Relaxed surfaces of Ti2Sc3Ge3 (P63/mcm)

Miller indices refer to the conventional cell with roughly a = 7.9 Å, c = 5.5 Å. A slab's termination, or an adsorbate's site, needn't be the most stable one. Unless it was free, the lattice is the bulk crystal's, which may come from another functional.

A (0001) slab (12 Ge, 12 Sc and 8 Ti atoms, net moment 12.4 μB), relaxed in r2SCAN:
32
Lattice="7.828 0 0 -3.914 6.7793 0 0 0 25.9895" pbc="T T F"
Ti 0 4.52 7.663
Ge -1.483 2.67 8.794
Ge 2.343 4.16 8.794
Ge -0.86 6.728 8.794
Sc 5.783 0.033 8.942
Sc 1.051 1.755 8.942
Sc 4.908 4.992 8.942
Ti 3.914 2.26 10.108
Ti 0 4.52 10.271
Ge 4.736 0.008 11.633
Sc -0.968 1.688 11.604
Ge 1.553 2.674 11.633
Ge 5.453 4.097 11.633
Sc 2.936 5.097 11.604
Sc -1.968 6.773 11.604
Ti 3.914 2.26 12.947
Ti 0 4.52 13.042
Sc 5.882 0.006 14.385
Sc 0.978 1.682 14.385
Ge -1.539 2.682 14.356
Ge 2.361 4.106 14.356
Sc 4.882 5.091 14.385
Ge -0.822 6.771 14.356
Ti 3.914 2.26 15.719
Ti 0 4.52 15.882
Sc -0.994 1.788 17.048
Sc 2.863 5.024 17.048
Sc -1.869 6.747 17.048
Ge 4.774 0.051 17.195
Ge 1.571 2.619 17.195
Ge 5.397 4.109 17.195
Ti 3.914 2.26 18.327

A (0001) slab (12 Ge, 12 Sc and 8 Ti atoms, net moment 11.6 μB), relaxed in r2SCAN with the first 16 atoms held:
32
Lattice="7.828 0 0 -3.914 6.7793 0 0 0 24.6033" pbc="T T F"
Ti 3.914 2.26 10.222
Ti 0 4.52 10.222
Sc 1.926 0 11.609
Ge 4.727 0 11.609
Sc -0.963 1.668 11.609
Ge 1.551 2.686 11.609
Ge -2.363 4.093 11.609
Sc 2.951 5.111 11.609
Ti 3.914 2.26 12.995
Ti 0 4.52 12.995
Ge 3.101 0 14.381
Sc 5.902 0 14.381
Sc 0.963 1.668 14.381
Ge -1.551 2.686 14.381
Ge 2.363 4.093 14.381
Sc -2.951 5.111 14.381
Ti 3.914 2.26 7.602
Ti 0 4.52 7.602
Ge 3.052 0 8.713
Ge -1.526 2.643 8.713
Ge 2.388 4.136 8.713
Sc 5.794 0 8.944
Sc 1.017 1.762 8.944
Sc -2.897 5.018 8.944
Ti 3.914 2.26 15.868
Ti 0 4.52 15.868
Sc 2.054 0 17.082
Ge 4.782 0 17.055
Sc -1.027 1.779 17.082
Ge 1.523 2.638 17.055
Ge -2.391 4.141 17.055
Sc 2.887 5.001 17.082

A (10-10) slab (12 Ge, 12 Sc and 8 Ti atoms, net moment 14.1 μB), relaxed in r2SCAN with the first 12 atoms held:
32
Lattice="5.5448 0 0 0 7.828 0 0 0 26.7902" pbc="T T F"
Sc 1.386 0.963 10.893
Sc 4.159 6.865 10.893
Sc 4.159 1.926 12.561
Ge 1.386 3.101 12.561
Ge 4.159 4.727 12.561
Sc 1.386 5.902 12.561
Sc 1.386 0.963 14.229
Sc 4.159 6.865 14.229
Ti 0 3.914 14.821
Ti 2.772 3.914 14.821
Ge 4.159 1.551 15.247
Ge 1.386 6.277 15.247
Sc 4.159 2.804 7.563
Sc 1.386 5.024 7.563
Ti 0 0 8.222
Ti 2.772 0 8.222
Ge 1.386 2.364 8.183
Ge 4.159 5.464 8.183
Ge 4.159 1.562 9.946
Ge 1.386 6.266 9.946
Ti 0 3.914 10.244
Ti 2.772 3.914 10.244
Ge 1.386 2.365 16.685
Ge 4.159 5.463 16.685
Ti 0 0 17.07
Ti 2.772 0 17.07
Sc 4.159 2.947 17.625
Sc 1.386 4.881 17.625
Ge 4.159 0.913 19.259
Ge 1.386 6.915 19.259
Sc 1.386 1.762 19.35
Sc 4.159 6.066 19.35

A (11-22) slab (30 Ge, 30 Sc and 20 Ti atoms, net moment 34 μB), relaxed in r2SCAN:
80
Lattice="9.5928 0 0 0 13.5585 0 0 0 25.2722" pbc="T T F"
Ge 0.455 0 7.585
Sc 4.879 1.749 7.739
Sc 4.879 11.809 7.739
Ge 8.996 4.118 7.853
Ge 8.996 9.441 7.853
Ti 1.469 2.402 8.12
Ti 1.469 11.156 8.12
Ti 6.379 4.445 8.191
Sc 4.011 6.779 8.218
Sc 8.815 6.779 8.165
Ti 6.379 9.114 8.191
Ge 3.635 4.083 8.255
Ge 3.635 9.476 8.255
Ge 2.936 0 8.537
Sc 8.084 1.665 8.7
Sc 8.084 11.893 8.7
Ge 6.459 6.779 9.598
Sc 1.575 5.068 9.754
Sc 1.575 8.491 9.754
Ge 5.967 2.656 10.187
Ge 5.967 10.903 10.187
Ti 3.186 2.241 10.345
Ti 3.186 11.317 10.345
Sc 0.787 0 10.428
Sc 5.652 0 10.401
Ti 7.969 4.542 10.382
Ti 7.969 9.016 10.382
Ge 0.452 2.688 10.641
Ge 0.452 10.871 10.641
Sc 4.771 5.081 10.929
Sc 4.771 8.478 10.929
Ge 9.48 6.779 11.035
Ge 3.333 0 11.953
Sc 8.007 1.672 12.082
Sc 8.007 11.886 12.082
Ge 2.726 4.095 12.378
Ge 2.726 9.463 12.378
Ti 4.796 2.259 12.636
Ti 0 4.532 12.636
Sc 2.422 6.779 12.632
Sc 7.171 6.779 12.641
Ti 0 9.027 12.636
Ti 4.796 11.299 12.636
Ge 6.867 4.095 12.894
Ge 6.867 9.463 12.894
Sc 1.586 1.672 13.19
Sc 1.586 11.886 13.19
Ge 6.26 0 13.319
Ge 0.113 6.779 14.237
Sc 4.822 5.081 14.343
Sc 4.822 8.478 14.343
Ge 9.141 2.688 14.631
Ge 9.141 10.871 14.631
Sc 8.806 0 14.844
Sc 3.941 0 14.871
Ti 6.407 2.241 14.927
Ti 1.624 4.542 14.89
Ti 1.624 9.016 14.89
Ti 6.407 11.317 14.927
Ge 3.625 2.656 15.085
Ge 3.625 10.903 15.085
Sc 8.018 5.068 15.518
Sc 8.018 8.491 15.518
Ge 3.133 6.779 15.675
Sc 1.509 1.665 16.572
Sc 1.509 11.893 16.572
Ge 6.657 0 16.735
Ge 5.958 4.083 17.018
Ge 5.958 9.476 17.018
Ti 3.214 4.445 17.081
Sc 0.778 6.779 17.107
Sc 5.582 6.779 17.054
Ti 3.214 9.114 17.081
Ti 8.124 2.402 17.152
Ti 8.124 11.156 17.152
Ge 0.597 4.118 17.419
Ge 0.597 9.441 17.419
Sc 4.713 1.749 17.533
Sc 4.713 11.809 17.533
Ge 9.138 0 17.687

A (10-12) slab (30 Ge, 30 Sc and 20 Ti atoms, net moment 27.9 μB), relaxed in r2SCAN:
80
Lattice="7.828 0 0 0 14.6485 0 0 0 27.1976" pbc="T T F"
Ge 6.403 1.931 7.511
Ge 5.339 9.255 7.511
Sc 1.067 1.147 7.894
Sc 2.847 8.471 7.894
Ti 7.697 4.133 8.122
Ti 4.045 11.457 8.122
Ge 0.834 6.709 8.366
Ge 3.08 14.033 8.366
Sc 5.934 6.878 8.564
Sc 5.808 14.202 8.564
Ti 4.087 2.044 8.832
Ti 7.655 9.369 8.832
Sc 2.933 5.278 9.259
Sc 0.981 12.602 9.259
Ge 5.442 4.377 9.534
Ge 6.3 11.701 9.534
Ge 1.611 2.977 9.876
Ge 2.303 10.301 9.876
Sc 6.892 2.076 10.398
Sc 4.85 9.4 10.398
Ti 0.023 5.22 10.607
Ti 3.891 12.545 10.607
Sc 1.981 0.514 11.022
Sc 1.933 7.839 11.022
Ge 4.759 0.532 11.056
Ge 6.983 7.856 11.056
Ti 3.922 3.141 11.448
Ti 7.82 10.465 11.448
Sc 4.878 6.31 11.715
Sc 6.864 13.634 11.715
Ge 2.373 5.383 12.081
Ge 1.541 12.707 12.081
Ge 6.287 4.052 12.567
Ge 5.455 11.376 12.567
Sc 0.987 3.116 12.942
Sc 2.927 10.44 12.942
Ti 7.817 6.288 13.182
Ti 3.925 13.612 13.182
Ge 3.117 1.574 13.599
Sc 5.92 1.574 13.599
Ge 0.797 8.898 13.599
Sc 5.822 8.898 13.599
Ti 3.925 4.185 14.015
Ti 7.817 11.509 14.015
Sc 0.987 0.033 14.256
Sc 2.927 7.357 14.256
Ge 5.455 6.42 14.631
Ge 6.287 13.745 14.631
Ge 1.541 5.089 15.117
Ge 2.373 12.413 15.117
Sc 6.864 4.163 15.483
Sc 4.878 11.487 15.483
Ti 3.922 0.008 15.75
Ti 7.82 7.332 15.75
Ge 4.759 2.616 16.142
Ge 6.983 9.94 16.142
Sc 1.981 2.634 16.175
Sc 1.933 9.958 16.175
Ti 3.891 5.252 16.591
Ti 0.023 12.576 16.591
Sc 6.892 1.072 16.8
Sc 4.85 8.397 16.8
Ge 1.611 0.171 17.321
Ge 2.303 7.496 17.321
Ge 6.3 6.095 17.663
Ge 5.442 13.419 17.663
Sc 0.981 5.194 17.939
Sc 2.933 12.518 17.939
Ti 4.087 1.104 18.365
Ti 7.655 8.428 18.365
Sc 5.808 3.595 18.634
Sc 5.934 10.919 18.634
Ge 3.08 3.764 18.831
Ge 0.834 11.088 18.831
Ti 4.045 6.34 19.076
Ti 7.697 13.664 19.076
Sc 1.067 2.002 19.304
Sc 2.847 9.326 19.304
Ge 6.403 1.217 19.687
Ge 5.339 8.542 19.687

A (10-10) slab (24 Ge, 24 Sc and 16 Ti atoms, net moment 27.9 μB), relaxed in r2SCAN:
64
Lattice="5.5448 0 0 0 15.656 0 0 0 28.4585" pbc="T T F"
Sc 4.159 2.3 7.381
Sc 1.386 5.528 7.381
Ge 1.386 2.894 7.482
Ge 4.159 4.934 7.482
Sc 1.386 0.969 9.226
Sc 4.159 6.859 9.226
Sc 1.386 8.946 9.204
Sc 4.159 14.538 9.204
Ti 0 3.914 9.702
Ti 2.772 3.914 9.702
Ti 0 11.742 9.887
Ti 2.772 11.742 9.887
Ge 4.159 1.489 10.015
Ge 1.386 6.339 10.015
Ge 4.159 9.43 9.956
Ge 1.386 14.054 9.956
Ge 1.386 2.381 11.567
Ge 4.159 5.447 11.567
Ge 1.386 10.178 11.615
Ge 4.159 13.306 11.615
Ti 0.004 0.004 11.93
Ti 2.769 0.004 11.93
Ti 2.776 7.824 11.93
Ti 5.541 7.824 11.93
Sc 4.159 2.918 12.517
Sc 1.386 4.91 12.517
Sc 4.159 10.752 12.557
Sc 1.386 12.732 12.557
Ge 4.159 0.823 14.229
Sc 1.386 1.997 14.229
Sc 4.159 5.831 14.229
Ge 1.386 7.005 14.229
Ge 4.159 8.618 14.229
Sc 1.386 9.78 14.229
Sc 4.159 13.704 14.229
Ge 1.386 14.866 14.229
Sc 4.159 2.918 15.942
Sc 1.386 4.91 15.942
Sc 4.159 10.752 15.901
Sc 1.386 12.732 15.901
Ti 0.004 0.004 16.528
Ti 2.769 0.004 16.528
Ti 2.776 7.824 16.528
Ti 5.541 7.824 16.528
Ge 1.386 10.178 16.843
Ge 4.159 13.306 16.843
Ge 1.386 2.381 16.892
Ge 4.159 5.447 16.892
Ge 4.159 1.489 18.444
Ge 1.386 6.339 18.444
Ge 4.159 9.43 18.502
Ge 1.386 14.054 18.502
Ti 0 11.742 18.572
Ti 2.772 11.742 18.572
Ti 0 3.914 18.756
Ti 2.772 3.914 18.756
Sc 1.386 0.969 19.232
Sc 4.159 6.859 19.232
Sc 1.386 8.946 19.255
Sc 4.159 14.538 19.255
Ge 1.386 2.894 20.976
Ge 4.159 4.934 20.976
Sc 4.159 2.3 21.078
Sc 1.386 5.528 21.078
